Relaxed structures: amorphous SiO2/HfO2 with an oxide layer of 75% P and 25% B

Each slab has the added oxide between SiO2 below and HfO2 above. Learned potentials melted, quenched and relaxed it. DFT then relaxed only its middle, for up to 12 steps.

A slab (B2Hf24O114P6Si24), relaxed in r2SCAN:
170
Lattice="10.5 0 0 0 10.5 0 0 0 30" pbc="T T F"
O 2.688 8.373 5.286
O 5.634 8.903 5.326
O 8.114 7.74 5.383
O 8.917 5.226 5.618
O 0.233 7.231 5.608
O 9.83 2.774 5.831
O 7.098 3.295 6.035
O 2.514 5.866 5.956
Si 9.237 6.753 6.046
Si 4.132 8.754 5.988
O 1.936 1.716 6.106
Si 1.753 7.309 6.133
Si 7.04 8.724 6.13
O 4.581 2.198 6.296
Si 8.638 3.799 6.332
O 4.945 4.82 6.277
O 7.721 10.191 6.349
O 3.812 10.216 6.596
O 10.269 0.332 6.702
Si 0.407 1.832 6.658
Si 5.612 3.394 6.7
Si 3.354 1.25 6.807
Si 3.883 5.871 6.851
O 4.424 7.41 6.876
Si 8.854 0.055 7.462
O 9.16 6.843 7.669
O 6.888 8.104 7.652
O 1.863 7.658 7.753
O 8.757 3.938 7.958
O 0.353 2.418 8.196
O 8.46 1.379 8.312
O 5.71 3.415 8.304
O 3.043 1.366 8.376
O 3.432 5.638 8.406
Si 8.254 7.881 8.524
O 9.001 9.326 8.506
Si 9.342 2.672 8.79
Si 2.546 6.866 9.031
Si 3.395 1.557 9.914
Si 5.338 3.63 9.89
O 1.355 6.129 9.868
O 8.081 7.385 10.013
O 3.794 3.125 10.121
O 3.331 7.826 10.095
O 4.689 0.626 10.274
O 9.063 2.739 10.373
O 5.699 5.114 10.407
O 0.506 8.448 10.678
O 9.799 0.313 10.795
O 2.172 1.1 10.87
O 6.145 2.647 10.924
O 7.32 0.508 11.064
Si 8.662 1.376 11.174
Si 0.836 6.915 11.173
Si 5.829 1.095 11.332
Si 8.54 7.181 11.55
Si 10.214 9.485 11.616
O 9.924 6.308 11.691
Si 3.47 7.746 11.751
Si 5.858 5.727 11.927
O 4.718 6.823 12.089
O 7.321 6.376 12.17
O 2.056 7.05 12.239
O 8.937 8.647 12.199
Si 1.703 0.922 12.401
O 3.69 9.16 12.488
O 0.755 2.299 12.608
O 0.741 10.14 12.702
O 5.385 0.651 12.814
O 8.797 1.888 12.768
O 5.679 4.488 12.906
O 2.893 0.909 13.455
P 10.002 2.531 13.462
O 9.806 4.074 13.578
Si 4.155 10.339 13.556
B 5.557 3.858 14.094
O 3.686 4.309 14.376
O 6.108 6.984 14.594
O 8.214 5.564 14.731
O 10.162 1.847 14.829
P 9.661 5.072 14.885
O 0.232 6.122 14.862
O 5.92 3.095 14.979
O 1.694 2.954 15.063
O 4.391 9.908 15.063
P 2.939 3.816 15.546
P 7.134 6.586 15.55
B 0.644 2.365 15.738
O 9.789 4.077 16.006
O 8.117 7.67 16.022
O 3.725 2.764 16.397
O 2.351 4.876 16.479
O 3.055 7.946 16.498
Hf 1.526 6.766 16.62
O 6.638 5.777 16.753
O 0.549 2.178 17.043
O 0.516 8.53 17.065
Hf 4.228 9.527 17.097
O 5.178 0.931 17.253
P 4.72 2.321 17.564
O 10.204 6.085 17.62
Hf 9.164 8.113 17.687
O 2.497 0.051 17.788
O 5.781 3.344 17.865
Hf 10.237 4.128 18.052
O 6.045 8.955 18.146
O 8.681 9.958 18.214
O 8.235 4.035 18.4
Hf 6.488 5.118 18.698
O 1.857 6.775 18.731
O 3.769 2.262 18.795
O 7.602 7.125 18.813
Hf 1.628 8.958 18.804
Hf 1.494 1.552 18.858
O 1.597 3.671 18.874
O 3.647 8.622 18.946
O 9.923 2.126 19.396
O 4.456 5.113 19.448
P 6.617 8.23 19.356
O 10.065 8.125 19.593
O 0.583 10.453 19.683
Hf 9.028 0.11 19.995
O 10.035 4.85 20.116
Hf 3.595 6.966 20.111
O 5.589 7.359 20.08
Hf 3.126 3.661 20.186
Hf 8.547 3.353 20.324
Hf 0.423 6.578 20.419
O 7.373 9.072 20.415
O 7.149 4.823 20.607
O 7.696 1.558 20.674
O 2.222 1.884 20.71
O 2.197 5.377 20.802
O 1.964 8.187 20.762
O 3.528 3.383 22.357
O 8.779 3.375 22.359
O 3.534 6.875 22.357
O 8.783 6.878 22.356
O 3.533 10.373 22.359
O 8.782 10.375 22.358
O 1.009 6.878 22.548
O 1.003 3.376 22.554
O 6.253 3.377 22.553
O 6.258 6.878 22.556
O 1.006 10.377 22.554
O 6.256 10.375 22.55
Hf 2.119 1.627 22.843
Hf 7.37 1.627 22.843
Hf 2.122 5.127 22.84
Hf 7.37 5.127 22.842
Hf 2.125 8.628 22.842
Hf 7.374 8.627 22.843
Hf 4.782 3.377 23.94
Hf 10.033 3.375 23.942
Hf 4.787 6.876 23.942
Hf 10.04 6.876 23.938
Hf 4.79 10.375 23.941
Hf 10.037 10.374 23.942
O 3.493 1.632 24.311
O 8.742 1.627 24.315
O 3.49 5.13 24.317
O 8.743 5.13 24.313
O 3.498 8.626 24.316
O 8.749 8.628 24.316
O 0.683 1.625 24.369
O 5.933 1.625 24.366
O 0.683 5.127 24.364
O 5.932 5.125 24.367
O 0.689 8.625 24.365
O 5.939 8.628 24.368

A slab (B2Hf24O114P6Si24), relaxed in r2SCAN:
170
Lattice="10.5 0 0 0 10.5 0 0 0 30" pbc="T T F"
O 8.064 9.692 5.177
O 6.904 7.275 5.418
O 8.141 2.042 5.618
O 1.685 6.778 5.688
O 9.667 7.594 5.693
O 1.143 9.414 5.682
O 4.306 6.373 5.815
Si 8.178 8.204 5.882
O 1.596 1.596 5.996
O 2.412 4.269 6.056
Si 8.206 0.493 6.172
Si 0.683 7.931 6.216
Si 2.838 5.842 6.342
O 10.346 3.455 6.371
Si 5.647 7.048 6.471
Si 0.858 0.258 6.564
Si 1.409 3.101 6.629
O 9.749 0.4 6.686
Si 8.802 3.103 6.695
O 8.108 4.556 6.87
O 5.395 8.51 7.2
O 6.993 0.261 7.267
O 7.948 8.412 7.503
O 6.148 6.028 7.619
O 0.767 7.976 7.846
O 2.857 6.079 7.936
Si 6.639 9.309 7.935
O 8.52 2.298 8.091
O 1.36 10.481 8.087
O 1.627 2.932 8.216
Si 7.375 5.182 8.187
Si 0.899 9.18 8.937
O 6.852 3.969 9.121
O 8.357 5.979 9.213
Si 7.688 2.61 9.435
Si 3.334 5.746 9.426
O 6.417 9.453 9.518
O 3.492 4.138 9.583
O 9.93 9.328 9.627
Si 2.257 3.081 9.674
O 4.705 6.516 9.808
O 6.512 1.747 10.143
O 1.956 8.98 10.159
O 2.809 1.7 10.308
O 8.907 2.601 10.509
O 2.226 6.216 10.51
O 1.118 3.628 10.698
Si 8.332 6.091 10.843
Si 9.554 8.804 11.117
Si 6.52 9.423 11.146
O 9.464 7.189 11.201
O 6.807 6.308 11.345
Si 5.274 6.778 11.307
O 8.076 9.253 11.527
O 5.412 8.352 11.643
Si 6.168 1.738 11.749
O 8.728 4.83 11.735
Si 1.829 9.188 11.783
Si 3.133 1.503 11.898
Si 8.765 3.252 11.98
O 6.156 0.173 12.076
O 4.637 2.112 12.128
Si 2.542 6.28 12.108
O 0.229 9.393 12.079
O 2.768 10.445 12.229
Si 1.13 3.616 12.328
O 4.173 6.077 12.295
O 7.336 2.618 12.527
O 2.246 7.815 12.562
O 2.171 2.463 12.789
O 10.146 3.114 12.844
O 1.647 5.104 12.807
B 5.592 8.949 14.835
O 4.356 9.469 14.765
O 6.741 9.822 14.94
O 5.809 7.622 15.004
O 1.146 9.294 14.966
O 9.242 9.568 15.131
B 0.067 9.809 15.535
O 2.88 6.747 15.608
O 2.452 4.294 15.682
Hf 2.875 8.731 15.882
P 7.904 9.572 15.945
P 3.219 5.436 16.364
O 4.747 5.377 16.491
O 0.15 0.153 16.642
O 7.06 2.806 16.685
O 7.729 8.259 16.655
O 9.393 3.709 16.834
Hf 6.097 6.911 16.823
O 7.915 0.237 16.946
O 7.463 5.346 16.947
O 2.697 10.48 17.034
O 1.486 2.142 17.137
O 0.138 6.052 17.137
P 7.944 3.945 17.204
Hf 0.94 4.115 17.203
P 1.405 0.671 17.419
O 4.442 8.264 17.388
O 1.42 8.222 17.482
O 2.612 5.362 17.787
P 0.507 7.195 18.051
Hf 7.073 1.471 18.294
O 9.702 7.745 18.7
O 5.21 2.094 18.843
O 7.754 3.596 18.788
O 6.404 7.379 18.84
O 1.07 0.38 18.905
O 0.663 3.805 19.098
O 6.346 10.173 19.142
Hf 4.634 8.778 19.288
O 1.109 6.666 19.445
O 3.869 0.218 19.994
P 4.453 1.646 20.1
O 7.91 1.513 20.228
O 2.761 8.698 20.197
O 3.219 2.458 20.338
O 4.461 6.951 20.28
O 8.298 5.575 20.632
Hf 9.818 7.022 20.596
Hf 6.519 6.855 20.696
Hf 1.648 10.308 20.708
Hf 1.557 3.553 20.778
Hf 7.481 3.764 20.816
Hf 2.574 6.712 20.903
O 8.229 8.33 20.87
Hf 7.329 10.102 20.867
O 3 4.885 21.048
O 5.948 4.902 21.21
O 0.731 1.634 21.341
O 5.489 1.682 21.263
O 0.422 8.705 21.305
O 5.757 8.806 21.297
O 0.375 5.325 21.393
O 1.734 3.418 22.932
O 6.99 3.415 22.94
O 1.739 6.914 22.932
O 6.99 6.908 22.937
O 1.734 10.412 22.931
O 6.984 10.418 22.939
O 4.46 3.414 23.125
O 9.71 3.418 23.136
O 4.462 6.914 23.134
O 9.711 6.918 23.129
O 4.458 10.417 23.134
O 9.704 10.415 23.124
Hf 0.32 1.664 23.412
Hf 5.575 1.667 23.423
Hf 0.325 5.169 23.417
Hf 5.577 5.164 23.42
Hf 0.324 8.668 23.414
Hf 5.573 8.666 23.42
Hf 2.987 3.414 24.516
Hf 8.238 3.416 24.527
Hf 2.986 6.913 24.52
Hf 8.24 6.915 24.522
Hf 2.984 10.414 24.519
Hf 8.238 10.414 24.521
O 1.687 1.664 24.885
O 4.129 1.669 24.944
O 6.941 1.669 24.899
O 9.383 1.66 24.94
O 1.689 5.17 24.895
O 4.131 5.16 24.939
O 6.941 5.164 24.898
O 9.384 5.17 24.945
O 1.691 8.666 24.889
O 4.132 8.664 24.945
O 6.943 8.664 24.89
O 9.385 8.667 24.942

A slab (B2Hf24O114P6Si24), relaxed in r2SCAN:
170
Lattice="10.5 0 0 0 10.5 0 0 0 30" pbc="T T F"
O 3.106 8.949 5.197
O 0.48 10.253 5.226
O 5.95 8.423 5.348
O 4.925 0.256 5.677
O 8.492 9.428 5.784
O 8.967 1.576 5.926
Si 4.584 9.181 5.875
Si 1.683 9.349 5.92
O 7.892 6.78 6.023
Si 9.61 0.079 6.104
Si 7.364 8.308 6.192
O 0.907 7.991 6.313
O 6.48 2.259 6.44
O 8.209 4.13 6.616
O 10.202 5.732 6.735
Si 8.014 2.541 6.848
Si 5.309 1.259 6.881
Si 8.597 5.654 6.967
O 3.987 2.076 7.25
O 2.145 10.183 7.232
Si 0.682 6.831 7.391
O 4.511 8.769 7.469
O 10.131 0.107 7.662
O 2.105 6.207 7.763
O 7.072 8.589 7.775
O 5.833 0.377 8.144
Si 1.116 0.447 8.225
O 1.533 2.036 8.21
O 8.243 2.182 8.42
Si 3.064 2.583 8.448
Si 5.747 9.278 8.414
O 3.358 4.165 8.516
O 8.265 6.064 8.517
O 0.012 7.313 8.796
Si 2.675 5.5 9.083
Si 9.16 6.904 9.612
O 1.301 10.346 9.697
O 3.601 1.946 9.816
Si 8.362 2.145 10.002
O 3.543 6.537 9.974
O 5.59 8.88 9.954
O 1.485 4.943 10.058
O 8.937 3.595 10.367
O 8.763 8.309 10.366
O 9.487 1.12 10.567
O 6.971 1.746 10.738
O 9.191 6.006 10.966
O 2.027 8.389 11.223
Si 1.703 9.966 11.203
Si 3.369 1.969 11.406
Si 3.097 7.181 11.422
Si 9.26 4.538 11.62
Si 1.686 4.622 11.646
Si 5.611 8.783 11.576
O 2.843 0.475 11.74
O 2.422 3.199 11.851
Si 8.408 8.478 11.947
Si 9.625 0.597 12.094
Si 6.122 1.352 12.072
O 4.767 2.205 12.134
O 4.355 7.928 12.097
O 6.899 7.969 12.144
O 5.686 10.295 12.129
O 2.43 5.942 12.247
O 0.475 10.245 12.227
O 0.228 4.422 12.282
O 8.432 10.038 12.354
O 8.242 4.1 12.796
O 5.048 5.163 12.985
O 9.431 7.766 13.024
O 9.517 1.797 13.179
O 6.934 1.82 13.383
Si 8.25 2.717 13.66
O 1.217 7.789 14.12
P 10.225 7.472 14.315
P 5.154 5.108 14.428
O 2.685 10.325 14.672
O 9.835 6.065 14.761
O 6.566 4.8 15.026
O 4.246 3.895 15.057
O 8.251 3.077 15.226
O 4.695 6.343 15.258
O 4.233 1.483 15.449
O 9.933 8.409 15.527
B 3.354 0.43 15.673
Hf 1.459 9.148 15.714
B 7.19 3.757 15.865
P 4.602 2.819 16.14
O 7.573 7.249 16.327
O 6.117 2.839 16.369
O 0.377 0.192 16.544
Hf 9.067 6.076 16.707
Hf 5.761 6.97 16.849
O 2.349 7.815 16.924
O 3.117 10.439 16.934
O 7.753 4.507 17.02
O 0.58 6.082 17.25
O 3.805 3.045 17.39
O 5.233 8.659 17.54
O 3.037 5.631 17.804
P 1.881 6.631 17.812
P 0.374 0.308 18.055
O 9.443 0.462 18.596
O 1.232 1.477 18.558
O 5.718 5.997 18.637
O 1.051 9.512 18.599
Hf 4.085 9.813 18.605
O 8.597 6.344 18.7
O 9.666 4.012 18.802
O 5.348 0.687 18.979
Hf 7.48 4.494 19.093
O 5.674 3.572 19.227
Hf 3.778 4.287 19.197
O 1.664 7.081 19.254
O 1.649 3.922 19.591
P 0.146 4.083 19.943
O 3.9 8.268 20.017
O 7.73 2.711 20.098
O 2.928 0.001 20.447
Hf 8.954 1.172 20.448
Hf 5.775 1.895 20.395
Hf 5.372 6.999 20.434
Hf 1.593 8.741 20.435
Hf 1.881 1.769 20.468
O 3.73 2.58 20.452
Hf 8.704 7.134 20.522
O 7.023 8.11 20.502
O 10.464 2.769 20.793
O 10.395 5.304 20.835
O 3.977 5.44 20.817
O 10.295 8.221 20.83
O 7.242 5.488 20.881
O 0.325 0.245 20.962
O 7.205 0.386 20.96
O 1.903 1.439 22.547
O 5.404 1.439 22.55
O 8.904 1.44 22.55
O 1.905 6.691 22.556
O 5.404 6.687 22.553
O 8.908 6.691 22.553
O 1.907 4.164 22.745
O 5.406 4.16 22.747
O 1.907 9.412 22.748
O 5.407 9.41 22.745
O 8.906 9.412 22.747
O 8.907 4.164 22.75
Hf 0.155 0.027 23.031
Hf 3.658 0.025 23.03
Hf 7.158 0.027 23.034
Hf 0.157 5.279 23.038
Hf 3.657 5.277 23.035
Hf 7.157 5.276 23.035
Hf 1.907 2.689 24.133
Hf 5.406 2.688 24.136
Hf 8.906 2.689 24.136
Hf 1.905 7.941 24.141
Hf 5.406 7.939 24.137
Hf 8.906 7.94 24.137
O 0.156 1.394 24.503
O 3.656 1.393 24.501
O 7.157 1.393 24.508
O 0.155 6.645 24.512
O 3.658 6.644 24.509
O 7.157 6.644 24.506
O 0.159 3.834 24.56
O 3.656 3.835 24.561
O 7.155 3.834 24.562
O 0.155 9.088 24.56
O 3.657 9.086 24.561
O 7.154 9.085 24.561

A slab (B2Hf24O114P6Si24), relaxed in r2SCAN:
170
Lattice="10.5 0 0 0 10.5 0 0 0 30" pbc="T T F"
O 5.563 3.87 5.233
O 8.309 4.967 5.247
O 2.836 3.386 5.468
O 0.028 6.51 5.507
O 0.514 9.245 5.623
O 0.252 3.848 5.731
O 1.137 1.319 5.925
Si 7.028 4.199 5.935
Si 9.777 5.136 5.969
O 6.629 0.207 6.128
O 9.182 0.542 6.147
O 7.637 2.713 6.143
Si 4.324 3.213 6.109
O 4.456 1.588 6.238
Si 1.472 2.885 6.204
Si 0.607 7.782 6.337
O 4.326 9.26 6.287
Si 0.201 0.11 6.458
Si 7.81 1.194 6.643
Si 5.103 0.162 6.68
O 2.194 7.564 6.655
O 6.644 5.121 7.23
Si 3.623 8.075 7.226
O 4.559 6.758 7.439
O 4.365 4.037 7.532
O 9.522 5.233 7.556
O 10.154 7.907 7.66
O 1.792 2.909 7.795
Si 5.218 5.362 7.998
O 0.399 10.289 8.079
O 7.838 1.337 8.245
O 5.194 0.178 8.287
O 3.38 8.829 8.651
Si 10.381 8.952 8.892
Si 9.454 4.705 9.065
O 8.105 3.826 9.3
Si 1.552 3.12 9.352
O 0.047 3.614 9.445
Si 4.454 9.804 9.399
Si 7.911 2.229 9.596
O 5.364 5.561 9.575
O 9.052 9.103 9.838
O 2.543 4.286 9.877
O 0.898 8.116 9.89
O 9.781 5.954 10.022
O 5.662 9.002 10.097
O 1.646 1.892 10.412
O 3.795 0.25 10.518
O 9.095 1.58 10.49
O 6.595 2.206 10.567
Si 0.338 6.888 10.838
Si 5.365 5.769 11.168
Si 2.56 4.769 11.43
O 1.576 6.07 11.505
Si 8.925 8.826 11.47
O 6.905 5.466 11.619
Si 5.803 8.653 11.667
O 4.119 4.962 11.804
O 5.126 7.214 11.806
O 9.848 7.574 11.925
Si 9.271 1.147 12.043
Si 1.588 2.04 12.045
O 7.391 8.668 11.968
Si 4.045 0.449 12.114
Si 6.512 2.176 12.201
O 9.594 10.09 12.199
O 2.031 3.571 12.387
O 5.049 1.641 12.543
O 0.078 1.907 12.621
B 7.307 4.701 12.643
O 4.877 9.629 12.579
O 2.59 0.918 12.683
O 7.83 1.398 12.748
O 6.597 3.601 12.958
O 8.458 5.046 13.348
P 8.692 4.678 14.854
O 2.942 8.641 14.855
O 10.238 5.138 14.985
O 8.466 3.326 15.315
O 7.851 5.861 15.543
O 1.507 3.366 15.63
O 1.907 5.771 15.991
P 0.828 4.73 16.054
O 5.358 6.04 16.21
P 2.77 9.026 16.245
O 1.388 9.978 16.41
B 2.529 2.967 16.5
O 2.573 1.628 16.831
P 6.787 5.866 16.763
O 3.389 3.808 17.108
O 3.815 9.752 17.081
Hf 3.577 6.02 17.285
O 2.488 7.842 17.275
P 1.4 0.721 17.359
O 0.152 4.492 17.382
O 6.917 4.487 17.36
O 0.13 1.463 17.522
O 7.175 7.085 17.594
O 1.9 0.129 18.739
O 4.646 7.336 18.655
O 2.421 5.45 18.833
O 8.108 10.158 18.752
O 8.44 2.317 18.893
O 5.165 2.291 18.98
O 5.042 4.887 19.019
Hf 6.888 8.706 19.029
Hf 10.171 3.326 19.087
Hf 3.379 8.877 19.083
Hf 6.846 3.538 19.225
O 8.648 4.79 19.168
O 5.187 9.826 19.179
O 1.67 2.784 19.284
Hf 3.537 3.498 19.325
O 9.091 7.838 19.395
O 1.17 8.034 19.453
P 10.344 8.282 20.155
Hf 8.457 0.793 20.342
Hf 5.196 0.854 20.522
Hf 5.011 6.213 20.511
O 6.804 7.214 20.456
Hf 1.743 1.127 20.585
O 10.287 1.776 20.584
Hf 1.726 6.108 20.587
Hf 8.534 6.058 20.592
O 6.865 1.983 20.789
O 0.057 4.679 20.8
O 3.334 7.362 20.767
O 10.261 9.683 20.789
O 3.501 2.062 20.856
O 3.217 10.03 20.869
O 3.357 4.736 21.03
O 6.837 4.725 20.969
O 6.918 9.879 20.988
O 10.371 7.193 21.262
O 1.612 0.547 22.624
O 5.117 0.545 22.623
O 8.615 0.549 22.624
O 1.621 5.798 22.637
O 5.12 5.797 22.637
O 8.622 5.802 22.643
O 1.616 3.271 22.828
O 5.119 3.27 22.826
O 8.618 3.274 22.832
O 1.62 8.518 22.821
O 5.119 8.516 22.821
O 8.62 8.52 22.829
Hf 3.368 4.386 23.117
Hf 6.868 4.388 23.122
Hf 10.369 4.388 23.125
Hf 3.369 9.634 23.103
Hf 6.868 9.633 23.107
Hf 10.37 9.636 23.105
Hf 1.615 1.796 24.212
Hf 5.117 1.796 24.21
Hf 8.616 1.796 24.213
Hf 5.119 7.049 24.22
Hf 1.622 7.051 24.219
Hf 8.621 7.053 24.225
O 3.367 0.503 24.575
O 6.865 0.501 24.58
O 10.364 0.501 24.58
O 3.366 2.943 24.641
O 6.865 2.943 24.645
O 10.366 2.942 24.646
O 3.372 5.754 24.592
O 6.87 5.754 24.597
O 10.377 5.755 24.6
O 3.37 8.199 24.64
O 6.868 8.197 24.641
O 10.373 8.199 24.639

A slab (B2Hf24O114P6Si24), relaxed in r2SCAN:
170
Lattice="10.5 0 0 0 10.5 0 0 0 30" pbc="T T F"
O 8.124 0.929 5.256
O 7.974 6.078 5.4
O 0.269 1.223 5.528
O 9.106 3.44 5.457
O 7.489 8.835 5.473
O 5.513 0.102 5.569
Si 9.298 1.867 5.894
Si 7.098 10.354 5.918
O 2.879 0.58 6.068
O 4.642 2.486 6.161
Si 8.251 4.642 6.179
O 5.643 7.14 6.193
Si 7.268 7.373 6.154
O 1.047 9.253 6.333
Si 1.318 0.357 6.449
O 6.774 4.021 6.378
O 4.247 4.987 6.415
Si 4.408 0.924 6.453
O 2.831 7.26 6.512
Si 5.257 3.793 6.847
Si 4.265 6.544 6.835
Si 1.547 7.996 7.239
O 7.22 0.104 7.53
O 9.171 1.807 7.514
O 0.276 7.023 7.522
O 9.016 5.047 7.568
O 8.074 7.434 7.587
O 4.71 0.629 8.043
O 1.049 0.831 7.986
Si 9.333 6.546 8.142
O 5.75 8.758 8.346
O 5.366 3.629 8.46
O 4.401 6.579 8.457
O 2.059 8.61 8.646
Si 6.03 10.327 8.583
Si 10.263 1.562 8.667
O 2.837 3.448 9.02
O 0.223 3.058 9.094
Si 5.371 7.525 9.336
Si 4.333 3.507 9.673
O 9.283 6.495 9.748
O 9.652 0.805 9.914
Si 1.499 3.45 9.957
O 6.701 6.814 10.003
O 6.448 0.024 10.127
Si 1.611 8.816 10.2
O 4.609 2.22 10.611
O 4.491 4.803 10.648
O 1.197 4.898 10.637
O 4.547 8.015 10.628
O 0.03 9.038 10.577
Si 8.001 6.171 10.677
O 2.393 10.146 10.716
O 1.995 7.412 10.917
O 7.84 4.602 10.998
O 1.752 2.333 11.083
Si 9.852 10.402 11.235
Si 1.993 0.87 11.728
Si 1.666 6.048 11.656
Si 6.784 10.357 11.724
O 8.397 10.174 11.895
O 8.625 2.424 11.979
Si 4.636 1.972 12.228
O 8.494 6.798 12.17
Si 5.017 7.898 12.168
O 0.504 0.447 12.275
P 8.074 3.722 12.348
Si 4.376 4.981 12.261
O 6.252 8.916 12.325
O 5.962 1.052 12.481
O 2.85 5.487 12.577
O 5.28 6.333 12.595
O 3.3 1.113 12.671
O 0.454 6.501 12.722
O 4.513 3.479 12.894
O 9.433 4.594 12.991
O 3.739 8.477 13.022
P 9.526 6.11 13.091
O 7.012 4.024 13.312
O 9.281 6.677 14.523
P 3.413 8.519 14.54
O 1.864 8.829 14.555
O 3.546 6.983 14.93
O 4.176 9.394 15.413
O 6.395 0.672 15.838
B 1.422 9.127 15.841
O 8.036 5.06 15.97
P 9.1 6.142 16.046
O 4.903 5.458 16.084
B 4.099 6.514 16.094
O 1.02 10.311 16.207
O 10.459 5.573 16.442
O 1.456 8.006 16.723
O 5.051 2.755 16.789
O 8.655 7.351 16.817
P 6.132 1.589 16.923
Hf 6.36 4.538 16.997
O 0.48 2.767 17.094
O 7.435 2.506 17.29
O 3.758 7.125 17.299
Hf 0.546 0.927 17.789
P 2.4 7.608 17.878
Hf 0.655 4.424 18.016
O 5.625 1.048 18.325
O 6.656 6.048 18.273
O 9.694 9.998 18.4
O 2.663 3.925 18.644
O 1.805 6.378 18.582
O 9.252 4.433 18.698
O 6.39 9.024 18.672
O 2.283 1.076 18.785
Hf 7.851 7.742 18.768
O 2.625 8.773 18.783
Hf 4.155 2.521 18.996
O 5.953 3.735 18.957
Hf 8.127 2.735 19.255
O 9.728 7.195 19.429
O 9.939 1.822 19.479
O 4.306 6.399 20.139
Hf 6.016 10.261 20.128
Hf 5.972 5.376 20.242
O 7.578 1.147 20.27
Hf 2.758 5.227 20.262
Hf 2.717 10.198 20.277
Hf 9.424 10.445 20.282
O 4.283 1.133 20.387
O 0.749 4.676 20.406
Hf 9.35 5.603 20.409
O 7.524 6.6 20.519
O 4.194 3.848 20.745
O 7.871 9.184 20.727
O 7.821 4.017 20.802
O 4.358 9.17 20.825
O 0.803 9.652 20.79
O 2.546 5.183 22.427
O 6.045 5.184 22.43
O 9.549 5.175 22.43
O 2.545 10.432 22.422
O 6.045 10.432 22.424
O 9.545 10.425 22.426
O 9.547 2.649 22.62
O 2.546 2.657 22.623
O 6.049 2.658 22.618
O 2.547 7.905 22.625
O 6.045 7.906 22.623
O 9.546 7.899 22.611
Hf 0.796 3.77 22.912
Hf 4.298 3.774 22.908
Hf 7.8 3.772 22.911
Hf 0.795 9.019 22.904
Hf 4.295 9.022 22.91
Hf 7.797 9.021 22.905
Hf 2.545 1.184 24.008
Hf 6.046 1.188 24.007
Hf 9.546 1.181 24.011
Hf 2.545 6.434 24.014
Hf 6.045 6.437 24.014
Hf 9.546 6.436 24.009
O 0.794 2.331 24.44
O 4.298 2.334 24.433
O 7.796 2.333 24.437
O 0.799 5.142 24.384
O 4.294 5.143 24.382
O 7.796 5.144 24.383
O 0.791 7.584 24.435
O 4.296 7.585 24.442
O 7.8 7.586 24.434
O 0.795 10.389 24.376
O 4.293 10.394 24.379
O 7.795 10.391 24.378
